Relaxed structures: Pnma SrNbO3(010) on Pm-3m LaCd(100)

1 cell of SrNbO3(010) on 2 of LaCd(100), with [001] along [011]; the film is strained by −2.7% and −2.8% in the plane and +2.3% along its normal. The learned potential PET-MAD placed the film on the substrate, for up to three pairs of terminations. DFT then relaxed up to 6 Å on each side of the interface, with the rest of the substrate held and the rest of the film rigid, and the same atoms of each slab alone.

The interface (6 Cd, 6 La, 6 Nb, 18 O and 6 Sr atoms), relaxed in r2SCAN+rVV10:
42
Lattice="3.9053 3.9053 0 -3.9053 3.9053 0 0 0 35.84" pbc="T T F"
Cd -1.948 5.85 7.037
Cd 1.957 5.85 7.037
La 0.003 3.897 8.857
La 0.003 7.803 8.857
Cd -1.945 1.954 10.815
Cd -1.945 5.859 10.815
La -3.899 3.909 12.781
La 0.004 3.906 12.781
Cd 1.961 1.961 14.788
Cd 1.951 5.858 14.788
La 0.006 0.009 16.654
La -0.001 3.905 16.654
O 0.002 1.948 18.509
Nb -1.952 1.954 18.459
Nb 1.957 1.957 18.459
O -1.942 3.908 18.505
O 1.946 3.908 18.469
O 0.003 5.87 18.464
Sr -0.002 3.922 20.568
Sr 3.896 3.912 20.569
O 1.92 5.818 20.598
O -1.902 5.884 20.598
O 0.006 2.335 22.589
O -2.331 3.901 22.601
Nb -1.942 1.951 22.654
O 2.339 3.901 22.684
O 0.006 5.476 22.696
Nb -1.951 5.85 22.654
O 1.878 1.907 24.717
O -1.886 2.015 24.717
Sr 0.039 3.865 24.677
Sr 0.038 7.758 24.677
O 2.368 3.905 26.709
O 0.002 5.447 26.694
Nb -1.947 1.955 26.788
O 0.003 2.367 26.843
O -2.363 3.905 26.828
Nb -1.952 5.858 26.787
Sr 3.86 3.926 28.769
Sr -0.012 3.968 28.771
O 1.892 5.768 28.83
O -1.859 5.896 28.83

The strained slab of Pnma SrNbO3(010) alone (6 Nb, 18 O and 6 Sr atoms), relaxed in r2SCAN+rVV10:
30
Lattice="3.9053 3.9053 0 -3.9053 3.9053 0 0 0 24" pbc="T T F"
O -0.003 1.946 6.933
Nb 1.953 1.963 6.946
O -1.945 3.91 6.927
O 1.935 3.91 6.865
O -0.003 5.877 6.855
Nb 1.944 5.86 6.946
Sr -0.006 0.01 8.784
Sr -0.008 3.914 8.783
O 1.911 5.817 8.911
O -1.903 5.89 8.911
O 0.003 2.327 10.884
O -2.325 3.902 10.897
Nb -1.945 1.951 10.955
O 2.325 3.902 10.987
O 0.003 5.488 11
Nb -1.952 5.852 10.955
O 1.875 1.908 13.016
O -1.889 2.016 13.016
Sr 0.036 3.866 12.976
Sr 0.035 7.759 12.976
O 2.365 3.906 15.007
O -0.001 5.448 14.993
Nb -1.95 1.956 15.087
Nb 1.95 1.953 15.086
O 0 2.368 15.142
O -2.366 3.906 15.127
Sr 3.857 3.927 17.068
Sr -0.015 3.969 17.07
O 1.889 5.769 17.129
O -1.862 5.897 17.129

The interface (6 Cd, 6 La, 6 Nb, 18 O and 6 Sr atoms), relaxed in r2SCAN+rVV10:
42
Lattice="3.9053 3.9053 0 -3.9053 3.9053 0 0 0 35.84" pbc="T T F"
Cd -1.948 5.85 6.746
Cd 1.957 5.85 6.746
La 0.003 3.897 8.566
La 0.003 7.803 8.566
Cd -1.945 1.954 10.524
Cd -1.945 5.859 10.524
La -3.9 3.909 12.538
La 0.004 3.907 12.534
Cd -1.953 1.955 14.517
Cd 1.959 1.961 14.517
La 0.005 0.009 16.323
La 0 3.909 16.322
O -3.877 3.925 18.721
O -0.016 3.889 18.721
Sr -1.955 1.972 18.953
Sr 1.944 1.963 18.953
O 1.957 4.243 20.846
Nb 0.002 0.002 20.875
O 0.338 1.956 20.901
O -1.948 3.575 20.906
Nb 0.007 3.911 20.875
O -0.33 5.861 20.852
Sr -1.929 1.939 22.948
Sr -1.934 5.837 22.948
O 3.86 3.881 22.95
O 0.043 3.95 22.951
O -1.953 3.529 24.942
Nb -0.004 0.005 24.996
O 0.388 1.962 24.956
Nb 0.005 3.917 24.996
O 1.953 4.315 25.063
O -0.397 5.866 25.051
O 0.039 0.04 27.042
O -0.042 3.879 27.042
Sr -1.972 1.977 27.155
Sr 1.937 1.977 27.154
Nb -0.009 0.028 29.021
Nb -0.016 3.925 29.021
O 1.94 3.903 29.02
O 0.013 5.878 29.022
O -0.039 1.973 29.073
O -1.965 3.954 29.08

The strained slab of Pnma SrNbO3(010) alone (6 Nb, 18 O and 6 Sr atoms), relaxed in r2SCAN+rVV10:
30
Lattice="3.9053 3.9053 0 -3.9053 3.9053 0 0 0 24" pbc="T T F"
O 0.034 0.056 6.888
Sr -1.899 1.952 6.899
O -0.046 3.866 6.888
Sr -1.941 5.823 6.9
O 1.964 3.49 8.892
Nb -3.894 3.9 8.9
Nb 0.015 3.902 8.9
O 0.423 5.855 8.889
O -0.392 1.95 8.965
O -1.941 4.305 8.963
Sr -1.945 1.952 11.008
O 3.862 3.871 10.99
O 0.051 3.954 10.99
Sr -1.943 5.857 11.009
Nb -0.007 0.011 13.046
O 0.386 1.968 13.005
O -1.955 3.535 12.992
Nb 0.003 3.922 13.046
O 1.951 4.321 13.113
O -0.4 5.872 13.101
O 0.036 0.046 15.092
O -0.044 3.885 15.092
Sr -1.974 1.982 15.205
Sr 1.935 1.983 15.203
Nb -0.011 0.033 17.07
O -0.041 1.979 17.123
Nb -0.019 3.931 17.07
O 1.938 3.908 17.07
O -1.967 3.96 17.13
O 0.011 5.884 17.072
